Relaxed structures from a DFT study of the I2 stacking fault on (0001) in a random wurtzite Ga0.75Al0.25N alloy

They can include metastable forms and reference structures, such as a clean host or a free molecule. Learned potentials proposed many of the starting structures, and made any amorphous part.

The alloy (18 Al, 54 Ga and 72 N atoms), relaxed in r2SCAN:
144
Lattice="9.4907 -5.4794 0 0 10.9589 0 -1.5818 -0.9132 15.4356" pbc="T T T"
Al 4.752 -2.727 0.324
Ga 7.889 -2.729 0.31
Ga 0.006 0.009 0.337
Ga 3.187 -0.009 0.339
Al 6.312 -0.001 0.318
Al 4.746 2.739 0.329
Ga 7.892 2.734 0.332
Ga -0.014 5.474 0.328
Ga 3.175 5.465 0.33
Ga 6.309 5.489 0.308
Ga 1.597 8.217 0.336
Ga 1.593 2.733 0.35
N 4.704 -2.711 2.227
N 6.32 0.005 2.215
N 4.702 2.765 2.233
N 7.911 -2.731 2.257
N 0.044 0.034 2.29
N 3.124 -0.026 2.304
N 1.621 2.71 2.312
N 7.912 2.747 2.279
N 3.162 5.423 2.286
N 0.002 5.468 2.274
N 6.327 5.496 2.257
N 1.624 8.232 2.291
Ga 7.916 -4.557 2.91
Al 3.169 -1.824 2.901
Ga 6.315 -1.824 2.896
Al 1.594 0.915 2.917
Ga 4.735 0.918 2.885
Ga 7.904 0.907 2.908
Ga 0.011 3.639 2.931
Al 3.161 3.638 2.91
Ga 6.31 3.662 2.898
Ga 1.588 6.386 2.913
Ga 4.733 6.406 2.893
Ga 0.015 9.145 2.907
N 6.368 -1.852 4.846
N 3.174 -1.832 4.797
N 4.761 0.908 4.832
N 1.58 0.96 4.813
N 3.123 3.627 4.808
N 6.324 3.662 4.846
N 4.737 6.394 4.838
N 7.906 -4.512 4.859
N 7.947 0.885 4.859
N -0.006 3.648 4.901
N 1.54 6.364 4.863
N 0.001 9.149 4.851
Ga 4.756 -2.736 5.488
Al 7.915 -2.732 5.488
Ga 0 0.027 5.481
Ga 3.156 0.004 5.457
Ga 6.339 -0.015 5.484
Al 1.573 2.743 5.455
Ga 4.733 2.74 5.47
Ga 7.912 2.733 5.477
Al -0.001 5.46 5.474
Ga 3.155 5.465 5.473
Ga 6.332 5.497 5.493
Ga 1.585 8.214 5.47
N 4.788 -2.76 7.446
N 7.865 -2.761 7.396
N 6.327 -0.06 7.432
N -0.047 0.035 7.431
N 3.158 -0.003 7.405
N 1.583 2.742 7.355
N 4.749 2.734 7.413
N 7.905 2.738 7.423
N 0.004 5.475 7.37
N 3.212 5.503 7.423
N 1.584 8.227 7.414
N 6.33 5.528 7.452
Al 7.897 -4.546 8.049
Ga 3.18 -1.834 8.048
Ga 1.575 0.921 8.048
Ga 7.908 0.899 8.05
Ga -0.013 3.641 8.026
Ga 3.16 3.656 8.039
Ga 1.588 6.388 8.042
Al 4.756 6.401 8.041
Al 6.335 -1.847 8.052
Ga 4.752 0.9 8.056
Ga 6.324 3.672 8.052
Ga -0.002 9.149 8.055
N 4.746 6.397 9.934
N 7.945 -4.534 9.96
N 3.171 -1.83 9.985
N 6.367 -1.812 9.964
N 1.554 0.892 10
N 4.778 0.883 10.007
N 7.873 0.893 9.999
N -0.034 3.629 9.982
N 3.156 3.643 9.98
N 6.322 3.661 9.996
N 1.577 6.391 9.991
N -0.001 9.18 10.007
Ga 4.761 -2.74 10.618
Al 7.903 -2.74 10.588
Al -0.012 0.018 10.601
Ga 3.162 -0.007 10.635
Al 6.33 -0.018 10.604
Ga 1.57 2.734 10.626
Ga 4.743 2.727 10.632
Ga 7.91 2.739 10.617
Ga -0.009 5.469 10.618
Ga 3.175 5.477 10.628
Ga 6.336 5.502 10.611
Ga 1.582 8.228 10.632
N 7.903 -2.731 12.489
N -0.002 0.013 12.5
N 6.32 0 12.502
N 4.707 -2.77 12.576
N 3.164 -0.059 12.583
N 4.706 2.749 12.58
N 7.906 2.749 12.56
N 1.623 2.757 12.574
N 3.208 5.447 12.587
N 0.013 5.485 12.564
N 6.284 5.515 12.565
N 1.626 8.235 12.582
Ga 7.906 -4.555 13.168
Al 3.176 -1.843 13.203
Ga 6.314 -1.829 13.17
Ga 1.587 0.908 13.194
Ga 4.738 0.904 13.201
Ga 7.903 0.912 13.183
Ga 0 3.645 13.181
Al 3.166 3.651 13.192
Ga 6.314 3.667 13.186
Ga 1.608 6.389 13.201
Al 4.732 6.396 13.187
Ga 0.011 9.144 13.18
N 7.909 -4.552 15.119
N 3.205 -1.852 15.115
N 6.281 -1.794 15.125
N 1.62 0.924 15.15
N 7.908 0.916 15.132
N -0.008 3.648 15.128
N 3.164 3.598 15.093
N 6.326 3.658 15.134
N 4.699 6.417 15.091
N 0.01 9.139 15.126
N 4.702 0.887 15.166
N 1.629 6.404 15.156

The alloy (18 Al, 54 Ga and 72 N atoms), relaxed in r2SCAN:
144
Lattice="9.4907 -5.4794 0 0 10.9589 0 0 1.8265 15.4355" pbc="T T T"
Ga 7.896 -2.739 0.309
Ga 3.19 -0.006 0.329
Al 6.324 0.007 0.328
Ga 9.474 0.013 0.325
Ga 1.587 2.744 0.339
Ga 4.761 2.743 0.335
Al 7.896 2.745 0.331
Ga 3.178 5.471 0.342
Al 6.321 5.478 0.324
Ga 9.476 5.474 0.328
Ga 1.57 8.216 0.326
Ga 4.764 8.213 0.323
N 6.281 0.023 2.23
N 7.901 2.746 2.225
N 6.28 5.503 2.229
N 7.91 -2.73 2.259
N 3.21 0.01 2.285
N 4.701 2.717 2.302
N 1.625 2.77 2.291
N 3.203 5.448 2.305
N 0.002 5.487 2.269
N 1.585 8.209 2.273
N 4.746 8.165 2.28
N 0.004 10.965 2.276
Ga 6.317 -1.817 2.895
Ga 1.599 0.923 2.904
Al 4.75 0.918 2.9
Ga 7.894 0.915 2.898
Ga 9.487 3.647 2.911
Ga 0.007 3.659 2.913
Al 3.173 3.655 2.917
Ga 6.313 3.659 2.886
Ga 1.595 6.379 2.932
Al 4.741 6.379 2.905
Ga 7.891 6.396 2.897
Ga 3.172 9.125 2.911
N 6.32 -1.826 4.839
N 1.584 0.93 4.849
N 4.755 0.909 4.796
N 7.949 0.888 4.848
N 6.342 3.648 4.832
N 3.162 3.702 4.813
N 4.704 6.369 4.805
N 7.906 6.401 4.845
N 9.488 -1.773 4.861
N 1.577 6.389 4.901
N 0.039 9.105 4.861
N 3.123 9.104 4.862
Ga 7.915 -2.724 5.494
Ga 3.168 -0.005 5.469
Ga 6.337 0.004 5.488
Ga 4.737 2.744 5.458
Ga 7.921 2.725 5.484
Ga 1.582 2.766 5.481
Al 0.006 5.488 5.488
Al 3.155 5.484 5.455
Ga 6.313 5.481 5.469
Al 1.582 8.201 5.475
Ga 4.737 8.205 5.473
Ga 0.004 10.952 5.477
N 3.166 0.008 7.414
N 6.369 -0.02 7.446
N 9.448 -0.022 7.396
N 4.74 2.737 7.405
N 7.909 2.679 7.432
N 1.535 2.775 7.431
N 3.165 5.482 7.355
N 6.33 5.474 7.412
N 9.487 5.478 7.422
N 1.585 8.215 7.371
N 4.793 8.243 7.423
N 7.912 -2.692 7.453
Al 6.338 -1.819 8.042
Al 9.479 -1.806 8.049
Ga 4.763 0.906 8.049
Ga 9.489 3.64 8.049
Ga 3.156 3.661 8.048
Ga 1.569 6.381 8.026
Ga 4.742 6.395 8.039
Ga 3.169 9.128 8.042
Ga 1.579 0.93 8.056
Al 7.917 0.892 8.052
Ga 6.334 3.64 8.055
Ga 7.905 6.411 8.052
N 6.329 -1.824 9.935
N 4.755 0.91 9.987
N 7.949 0.926 9.963
N 1.579 0.96 10.007
N 3.136 3.634 10.002
N 6.361 3.624 10.005
N 9.453 3.636 9.998
N 0.035 3.685 9.959
N 1.547 6.369 9.983
N 4.738 6.383 9.98
N 7.903 6.399 9.995
N 3.157 9.132 9.991
Ga 7.919 -2.721 10.611
Ga 3.163 0.01 10.631
Ga 6.345 -0.003 10.62
Al 9.485 -0.001 10.589
Ga 4.746 2.735 10.633
Al 7.912 2.719 10.601
Al 1.569 2.757 10.598
Ga 3.153 5.477 10.628
Ga 6.325 5.467 10.634
Ga 9.488 5.48 10.622
Ga 1.568 8.21 10.616
Ga 4.756 8.218 10.627
N 9.486 0.006 12.492
N 7.903 2.732 12.496
N 1.579 2.751 12.494
N 7.87 -2.714 12.565
N 3.207 0.019 12.581
N 6.29 -0.039 12.581
N 4.751 2.686 12.582
N 3.206 5.504 12.578
N 6.284 5.487 12.582
N 9.482 5.493 12.567
N 1.585 8.228 12.56
N 4.787 8.191 12.584
Al 6.319 -1.835 13.187
Ga 9.489 -1.819 13.167
Ga 1.592 0.927 13.18
Al 4.761 0.899 13.195
Ga 7.896 0.907 13.175
Ga 6.329 3.642 13.201
Ga 3.168 3.65 13.18
Ga 9.475 3.654 13.186
Ga 1.581 6.39 13.181
Al 4.75 6.399 13.198
Ga 7.887 6.403 13.207
Ga 3.182 9.13 13.19
N 1.587 0.922 15.13
N 4.798 0.926 15.099
N 7.866 0.936 15.133
N 0.003 3.657 15.119
N 3.171 3.656 15.127
N 9.439 3.685 15.138
N 1.575 6.402 15.129
N 4.785 6.408 15.102
N 3.162 9.131 15.136
N 6.331 9.078 15.089
N 6.368 3.629 15.165
N 7.862 6.371 15.171

The alloy (18 Al, 54 Ga and 72 N atoms), relaxed in r2SCAN:
144
Lattice="9.4907 -5.4794 0 0 10.9589 0 1.5818 -0.9132 15.4352" pbc="T T T"
Ga 9.484 -5.474 0.323
Ga 4.769 -2.739 0.324
Al 7.904 -2.733 0.324
Ga 3.179 0.002 0.33
Ga 6.339 -0.009 0.337
Al 9.476 0.001 0.328
Ga 4.759 2.743 0.338
Al 7.91 2.734 0.342
Ga 1.567 2.751 0.326
Ga 3.156 5.47 0.321
Ga 6.331 5.476 0.322
Ga 1.566 8.212 0.327
N 7.861 -2.716 2.227
N 9.481 0.004 2.222
N 7.864 2.763 2.242
N 9.494 -5.466 2.27
N 4.79 -2.725 2.281
N 3.211 0.031 2.285
N 6.282 -0.026 2.302
N 1.584 2.748 2.27
N 4.784 2.715 2.303
N 6.321 5.427 2.28
N 3.167 5.467 2.268
N 1.583 8.225 2.276
Ga 7.895 -4.556 2.894
Ga 3.18 -1.815 2.902
Al 6.33 -1.823 2.901
Ga 9.475 -1.826 2.897
Ga 1.593 0.919 2.914
Al 4.756 0.918 2.913
Ga 7.895 0.916 2.888
Ga 3.176 3.641 2.933
Al 6.322 3.642 2.907
Ga 9.475 3.658 2.903
Ga 1.578 6.385 2.907
Ga 4.75 6.389 2.909
N 9.531 -1.854 4.847
N 3.166 -1.81 4.847
N 6.337 -1.832 4.797
N 7.924 0.906 4.834
N 4.744 0.962 4.811
N 6.286 3.629 4.807
N 9.489 3.66 4.849
N 7.901 6.392 4.839
N 1.581 0.966 4.862
N 3.159 3.649 4.902
N 1.621 6.364 4.858
N 4.703 6.365 4.86
Ga 9.497 -5.463 5.494
Ga 7.919 -2.737 5.488
Ga 3.166 0.026 5.481
Ga 6.318 0.004 5.458
Ga 9.503 -0.016 5.483
Al 1.588 2.747 5.488
Al 4.737 2.744 5.455
Ga 7.895 2.74 5.47
Al 3.163 5.461 5.474
Ga 6.318 5.466 5.473
Ga 1.587 8.211 5.477
Ga 4.749 8.214 5.47
N 7.951 -2.76 7.446
N 4.748 -2.731 7.414
N 9.491 -0.061 7.432
N 3.117 0.035 7.43
N 6.321 -0.003 7.406
N 1.539 2.718 7.396
N 4.746 2.742 7.355
N 7.912 2.734 7.413
N 3.167 5.476 7.37
N 6.375 5.503 7.423
N 1.578 8.217 7.422
N 9.493 -5.431 7.452
Al 7.92 -4.558 8.042
Ga 6.345 -1.834 8.049
Al 1.57 0.933 8.048
Ga 4.737 0.921 8.049
Ga 3.15 3.642 8.025
Ga 6.323 3.656 8.04
Ga 1.58 6.378 8.049
Ga 4.751 6.388 8.042
Ga 3.161 -1.81 8.056
Al 9.499 -1.847 8.051
Ga 7.916 0.9 8.055
Ga 9.488 3.671 8.051
N 7.912 -4.562 9.936
N 3.159 -1.779 10.007
N 6.337 -1.829 9.987
N 9.532 -1.814 9.963
N 1.617 0.944 9.958
N 4.716 0.894 10.002
N 7.945 0.883 10.007
N 3.128 3.631 9.981
N 6.319 3.646 9.981
N 9.487 3.658 9.995
N 1.544 6.372 9.998
N 4.739 6.391 9.991
Ga 9.501 -5.461 10.61
Ga 4.743 -2.729 10.627
Ga 7.929 -2.74 10.621
Al 3.148 0.018 10.602
Ga 6.327 -0.002 10.631
Al 9.495 -0.023 10.605
Al 1.577 2.737 10.587
Ga 4.732 2.738 10.626
Ga 7.907 2.728 10.629
Ga 3.15 5.471 10.619
Ga 6.34 5.481 10.629
Ga 1.581 8.215 10.622
N 3.155 0.013 12.501
N 9.485 -0.013 12.504
N 1.579 2.742 12.486
N 9.45 -5.456 12.563
N 7.876 -2.77 12.583
N 4.787 -2.719 12.574
N 6.329 -0.048 12.58
N 4.781 2.767 12.575
N 7.865 2.751 12.576
N 3.169 5.49 12.563
N 6.374 5.459 12.588
N 1.578 8.22 12.566
Al 7.908 -4.566 13.191
Ga 3.173 -1.815 13.179
Al 6.339 -1.836 13.183
Ga 9.487 -1.839 13.187
Ga 1.572 0.922 13.176
Ga 4.747 0.914 13.18
Ga 7.911 0.906 13.195
Ga 3.156 3.652 13.184
Al 6.329 3.66 13.185
Ga 9.475 3.657 13.194
Ga 1.566 6.385 13.202
Ga 4.767 6.395 13.19
N 7.958 -4.552 15.096
N 11.03 -4.542 15.134
N 3.166 -1.82 15.128
N 6.341 -1.825 15.078
N 4.742 0.924 15.129
N 9.494 3.6 15.146
N 3.112 3.681 15.136
N 6.324 3.653 15.081
N 4.75 6.396 15.138
N 9.531 -1.851 15.153
N 7.954 0.924 15.151
N 11.023 0.886 15.166

The alloy (18 Al, 54 Ga and 72 N atoms), relaxed in r2SCAN:
144
Lattice="9.4907 -5.4794 0 0 10.9589 0 0 -1.8265 15.4353" pbc="T T T"
Ga 7.894 -4.563 0.307
Ga 3.187 -1.813 0.334
Al 6.328 -1.826 0.302
Ga 9.478 -1.82 0.326
Ga 1.585 0.915 0.34
Ga 4.762 0.907 0.328
Al 7.899 0.907 0.316
Al 6.316 3.642 0.317
Ga 9.474 3.647 0.318
Ga 3.181 3.655 0.326
Ga 1.571 6.396 0.322
Ga 4.761 6.395 0.315
N 6.29 -1.855 2.211
N 7.906 0.902 2.214
N 6.27 3.623 2.223
N 7.904 -4.576 2.253
N 3.215 -1.787 2.299
N 1.625 0.891 2.291
N 4.708 0.932 2.29
N 0.006 3.642 2.272
N 3.201 3.634 2.282
N 9.488 3.656 2.266
N 1.586 6.402 2.267
N 4.742 6.44 2.272
Al 4.751 -2.73 2.886
Ga 7.895 -2.745 2.896
Ga 0.004 0.008 2.908
Al 3.176 0.008 2.91
Ga 6.317 -0.013 2.873
Ga 1.594 2.733 2.931
Al 4.74 2.727 2.897
Ga 7.889 2.736 2.879
Ga -0.001 5.481 2.904
Ga 3.169 5.479 2.904
Ga 6.312 5.464 2.885
Ga 1.601 8.24 2.898
N 7.951 -2.769 4.848
N 4.755 -2.743 4.786
N 6.344 -0.014 4.823
N 3.163 0.055 4.809
N 4.7 2.713 4.8
N 7.906 2.745 4.832
N 6.318 5.468 4.833
N 1.584 8.242 4.844
N 9.487 -5.421 4.859
N 1.577 2.74 4.905
N 0.042 5.455 4.857
N 3.12 5.452 4.859
Ga 6.336 -3.656 5.48
Ga 1.582 -0.881 5.48
Ga 4.737 -0.909 5.455
Ga 7.924 -0.93 5.481
Al 0.007 1.836 5.496
Al 3.154 1.833 5.464
Ga 6.313 1.822 5.46
Ga 4.733 4.55 5.472
Al 1.581 4.551 5.482
Ga 7.915 4.579 5.491
Ga 0.005 7.302 5.474
Ga 3.167 7.303 5.466
N 6.368 -3.675 7.44
N 9.448 -3.675 7.4
N 7.91 -0.974 7.43
N 1.535 -0.878 7.43
N 4.739 -0.917 7.402
N 3.164 1.829 7.36
N 6.331 1.819 7.405
N 9.486 1.825 7.419
N 1.585 4.563 7.375
N 4.793 4.589 7.422
N 7.912 4.613 7.45
N 3.166 7.314 7.411
Al 9.479 -5.46 8.049
Al 7.916 -2.761 8.049
Ga 4.763 -2.748 8.045
Ga 3.157 0.006 8.049
Ga 9.488 -0.012 8.049
Ga 1.569 2.728 8.03
Ga 4.744 2.743 8.038
Ga 7.905 2.757 8.049
Ga 3.17 5.476 8.042
Al 6.338 5.486 8.038
Ga 6.335 -0.014 8.05
Ga 1.579 8.236 8.053
N 6.329 5.484 9.933
N 4.754 -2.742 9.983
N 7.95 -2.727 9.96
N 0.035 0.032 9.96
N 3.136 -0.02 10.001
N 6.362 -0.03 10.001
N 9.453 -0.018 9.998
N 1.547 2.716 9.985
N 4.739 2.732 9.978
N 7.904 2.747 9.993
N 3.158 5.479 9.991
N 1.578 8.266 10.004
Ga 6.345 -3.652 10.615
Al 9.484 -3.654 10.59
Al 1.568 -0.896 10.598
Ga 4.747 -0.917 10.632
Al 7.912 -0.934 10.6
Ga 3.154 1.823 10.626
Ga 6.325 1.814 10.627
Ga 9.489 1.826 10.621
Ga 1.57 4.557 10.615
Ga 4.757 4.566 10.628
Ga 7.918 4.586 10.609
Ga 3.162 7.318 10.628
N 9.485 -3.646 12.493
N 1.578 -0.904 12.494
N 7.901 -0.922 12.497
N 6.291 -3.681 12.573
N 4.751 -0.964 12.582
N 3.208 1.849 12.575
N 6.283 1.837 12.572
N 9.483 1.833 12.566
N 4.79 4.543 12.589
N 1.589 4.573 12.558
N 7.866 4.597 12.564
N 3.206 7.327 12.576
Ga 9.488 -5.473 13.169
Al 4.759 -2.75 13.193
Ga 7.898 -2.746 13.184
Ga 3.167 -0.004 13.18
Ga 6.329 -0.005 13.199
Ga 9.477 -0.007 13.187
Ga 1.583 2.734 13.181
Al 4.752 2.746 13.196
Ga 7.886 2.75 13.193
Ga 3.182 5.482 13.191
Al 6.32 5.487 13.186
Ga 1.591 8.23 13.183
N 6.329 -5.428 15.084
N 4.791 -2.754 15.093
N 7.871 -2.716 15.148
N 0.002 0 15.118
N 3.171 -0.006 15.123
N 9.443 -0.028 15.136
N 1.582 2.734 15.126
N 4.787 2.724 15.097
N 7.86 2.721 15.144
N 3.162 5.483 15.135
N 1.581 8.216 15.13
N 6.368 0.018 15.158

The alloy (18 Al, 54 Ga and 72 N atoms), relaxed in r2SCAN:
144
Lattice="9.4907 -5.4794 0 0 10.9589 0 1.5818 0.9132 15.4354" pbc="T T T"
Al 6.327 -1.815 0.302
Ga 9.473 -1.819 0.318
Ga 1.578 0.916 0.327
Ga 4.774 0.91 0.331
Al 7.898 0.906 0.324
Al 6.321 3.65 0.323
Ga 9.476 3.644 0.318
Ga 3.185 3.654 0.325
Ga 1.575 6.388 0.327
Ga 4.765 6.385 0.319
Ga 7.885 6.395 0.321
Ga 3.18 9.14 0.312
N 6.32 -1.777 2.212
N 7.872 0.886 2.227
N 6.284 3.675 2.235
N 9.486 -1.834 2.26
N 1.579 0.92 2.271
N 4.795 0.946 2.297
N 3.21 3.632 2.28
N 9.487 3.647 2.267
N 1.59 6.384 2.274
N 4.786 6.37 2.276
N 7.854 6.368 2.278
N 3.172 9.145 2.26
Ga 7.886 -2.74 2.886
Ga 3.183 0.021 2.899
Al 6.331 -0.001 2.881
Ga 9.479 -0.001 2.902
Al 4.762 2.747 2.896
Ga 7.885 2.73 2.873
Ga 1.59 2.753 2.908
Ga 3.178 5.471 2.928
Al 6.316 5.456 2.897
Ga 9.477 5.485 2.902
Ga 1.59 8.221 2.909
Ga 4.758 8.219 2.89
N 7.895 -2.745 4.833
N 3.165 0.02 4.845
N 6.334 -0.009 4.781
N 7.918 2.727 4.824
N 4.745 2.792 4.799
N 6.279 5.446 4.799
N 9.489 5.488 4.85
N 4.704 8.19 4.848
N 9.533 -0.027 4.852
N 1.579 2.8 4.859
N 3.159 5.477 4.903
N 1.627 8.194 4.862
Ga 9.495 -3.634 5.493
Ga 4.748 -0.92 5.464
Ga 7.917 -0.913 5.483
Ga 6.315 1.827 5.453
Ga 9.504 1.813 5.479
Ga 3.164 1.857 5.477
Al 1.589 4.577 5.497
Al 4.734 4.568 5.463
Ga 7.894 4.562 5.463
Al 3.166 7.288 5.48
Ga 6.314 7.286 5.468
Ga 1.588 10.041 5.48
N 4.748 -0.906 7.409
N 7.95 -0.933 7.442
N 6.32 1.822 7.4
N 9.491 1.767 7.429
N 3.117 1.863 7.428
N 1.54 4.545 7.401
N 4.746 4.567 7.359
N 7.912 4.56 7.408
N 3.17 7.302 7.374
N 6.375 7.328 7.419
N 1.579 10.045 7.424
N 9.494 -3.603 7.451
Al 7.919 -2.732 8.038
Ga 6.344 -0.008 8.045
Al 9.498 -0.02 8.049
Ga 4.739 2.745 8.049
Al 1.57 2.76 8.049
Ga 3.152 5.468 8.03
Ga 6.325 5.482 8.038
Ga 9.487 5.498 8.048
Ga 1.58 8.206 8.048
Ga 4.753 8.215 8.042
Ga 3.162 0.017 8.054
Ga 7.915 2.726 8.05
N 7.91 -2.735 9.932
N 3.16 0.047 10.006
N 6.335 -0.002 9.984
N 9.531 0.013 9.96
N 4.718 2.719 10.001
N 7.943 2.71 10.001
N 1.616 2.771 9.96
N 3.129 5.455 9.985
N 6.32 5.472 9.978
N 9.486 5.487 9.992
N 1.545 8.2 9.997
N 4.74 8.218 9.991
Ga 9.499 -3.633 10.609
Ga 4.744 -0.902 10.629
Ga 7.927 -0.912 10.615
Al 3.15 1.844 10.599
Ga 6.329 1.823 10.632
Al 9.494 1.806 10.6
Al 1.575 4.565 10.59
Ga 4.736 4.562 10.626
Ga 7.907 4.554 10.625
Ga 3.152 7.297 10.616
Ga 6.34 7.306 10.629
Ga 1.579 10.044 10.62
N 3.159 1.838 12.496
N 9.483 1.82 12.496
N 1.576 4.573 12.492
N 9.445 -3.622 12.564
N 4.788 -0.894 12.578
N 7.872 -0.941 12.573
N 6.335 1.776 12.583
N 4.791 4.587 12.575
N 7.867 4.578 12.57
N 3.171 7.311 12.559
N 6.373 7.281 12.589
N 1.572 10.05 12.566
Al 7.901 -2.73 13.191
Ga 3.17 0.011 13.178
Al 6.34 -0.009 13.192
Ga 9.479 -0.004 13.181
Ga 1.574 2.746 13.169
Ga 4.751 2.734 13.183
Ga 7.913 2.737 13.2
Ga 3.166 5.472 13.18
Al 6.336 5.484 13.194
Ga 9.469 5.491 13.195
Ga 1.569 8.21 13.191
Ga 4.765 8.217 13.191
N 7.907 -2.682 15.092
N 3.158 -0.002 15.122
N 6.369 -0.011 15.092
N 9.451 0.028 15.141
N 1.572 2.739 15.117
N 4.756 2.729 15.13
N 11.028 2.706 15.143
N 3.165 5.468 15.125
N 6.371 5.458 15.092
N 9.445 5.463 15.145
N 4.748 8.211 15.135
N 7.956 2.766 15.158

The alloy (18 Al, 54 Ga and 72 N atoms), relaxed in r2SCAN:
144
Lattice="9.4907 -5.4794 0 0 10.9589 0 -1.5818 0.9132 15.4349" pbc="T T T"
Ga 3.177 -1.813 0.323
Al 6.329 -1.827 0.29
Ga 1.587 0.924 0.347
Ga 4.766 0.899 0.319
Al 7.904 0.905 0.32
Al 6.325 3.642 0.306
Ga -0.012 3.662 0.336
Ga 3.175 3.659 0.33
Ga 1.573 6.392 0.337
Ga 4.755 6.383 0.316
Ga 7.893 6.399 0.311
Ga -0.015 9.129 0.317
N 6.324 -1.838 2.189
N 7.918 0.899 2.218
N 6.32 3.644 2.207
N 7.904 -4.562 2.26
N 3.159 -1.771 2.279
N 4.71 0.885 2.276
N 1.628 0.952 2.308
N 0.042 3.631 2.287
N 3.127 3.679 2.291
N 1.616 6.374 2.291
N 4.697 6.364 2.274
N 0.003 9.14 2.264
Ga 7.906 -2.729 2.896
Ga 0.014 0.018 2.898
Al 3.162 0.01 2.904
Ga 6.328 -0.016 2.885
Ga 4.735 2.736 2.883
Ga 7.906 2.731 2.887
Al 1.593 2.75 2.909
Ga 0.006 5.474 2.925
Al 3.154 5.469 2.907
Ga 6.316 5.472 2.889
Ga 1.588 8.221 2.907
Ga 4.74 8.218 2.881
N 7.903 -2.681 4.85
N 0 0.02 4.845
N 3.17 -0.003 4.799
N 6.376 -0.034 4.84
N 4.762 2.729 4.832
N 7.951 2.709 4.845
N 1.58 2.795 4.809
N 3.118 5.453 4.808
N 6.328 5.481 4.84
N 4.742 8.213 4.83
N -0.007 5.478 4.9
N 1.539 8.192 4.861
Ga 6.335 -3.641 5.489
Ga 4.758 -0.913 5.48
Al 7.917 -0.906 5.494
Ga 3.154 1.833 5.46
Ga 6.343 1.806 5.475
Ga -0.002 1.857 5.475
Al 1.57 4.574 5.465
Ga 4.732 4.564 5.466
Ga 7.915 4.556 5.474
Al -0.001 7.289 5.479
Ga 3.155 7.293 5.471
Ga 1.583 10.042 5.471
N 6.331 -3.605 7.449
N 1.582 -0.904 7.414
N 4.788 -0.934 7.44
N 7.866 -0.936 7.398
N 3.156 1.825 7.406
N 6.328 1.765 7.426
N -0.049 1.863 7.427
N 1.581 4.57 7.36
N 4.749 4.561 7.41
N 7.905 4.563 7.419
N 0.002 7.303 7.373
N 3.211 7.331 7.421
Al 4.757 -2.732 8.038
Al 7.896 -2.72 8.048
Ga 3.181 -0.008 8.045
Al 6.335 -0.021 8.048
Ga 1.573 2.747 8.049
Ga 7.905 2.726 8.049
Ga -0.014 5.469 8.029
Ga 3.161 5.484 8.038
Ga 6.324 5.497 8.048
Ga 1.588 8.216 8.042
Ga -0.004 0.017 8.053
Ga 4.753 2.726 8.05
N 4.747 -2.735 9.933
N 7.944 -2.708 9.959
N -0.005 0.047 10.004
N 3.172 -0.002 9.984
N 6.368 0.013 9.96
N 1.554 2.72 10.001
N 4.781 2.71 10.002
N 7.871 2.721 9.997
N -0.035 5.456 9.984
N 3.156 5.472 9.979
N 6.323 5.487 9.993
N 1.576 8.218 9.991
Ga 6.336 -3.632 10.609
Ga 1.579 -0.902 10.627
Ga 4.764 -0.912 10.616
Al 7.902 -0.914 10.589
Al -0.014 1.844 10.599
Ga 3.165 1.823 10.631
Al 6.331 1.805 10.601
Ga 1.572 4.563 10.626
Ga 4.743 4.554 10.626
Ga 7.907 4.564 10.621
Ga -0.012 7.297 10.615
Ga 3.175 7.306 10.628
N 7.904 -0.907 12.491
N -0.004 1.839 12.494
N 6.321 1.818 12.498
N 6.284 -3.621 12.564
N 1.622 -0.893 12.576
N 4.71 -0.942 12.574
N 3.169 1.775 12.582
N 1.625 4.589 12.574
N 4.703 4.576 12.572
N 7.902 4.572 12.566
N 0.007 7.313 12.557
N 3.207 7.281 12.589
Al 4.736 -2.735 13.188
Ga 7.906 -2.732 13.172
Ga 0.007 0.015 13.182
Al 3.176 -0.013 13.189
Ga 6.318 -0.006 13.183
Ga 1.586 2.737 13.182
Ga 4.749 2.733 13.198
Ga 7.898 2.732 13.191
Ga 0 5.474 13.18
Al 3.17 5.483 13.195
Ga 6.307 5.491 13.191
Ga 1.599 8.22 13.192
N 4.741 -2.695 15.088
N 7.91 -2.736 15.12
N -0.004 0.008 15.128
N 3.206 -0.022 15.086
N 6.293 0.023 15.146
N 1.593 2.736 15.127
N 7.867 2.711 15.142
N -0.003 5.476 15.122
N 3.205 5.454 15.095
N 6.283 5.465 15.139
N 1.578 8.219 15.136
N 4.79 2.754 15.158
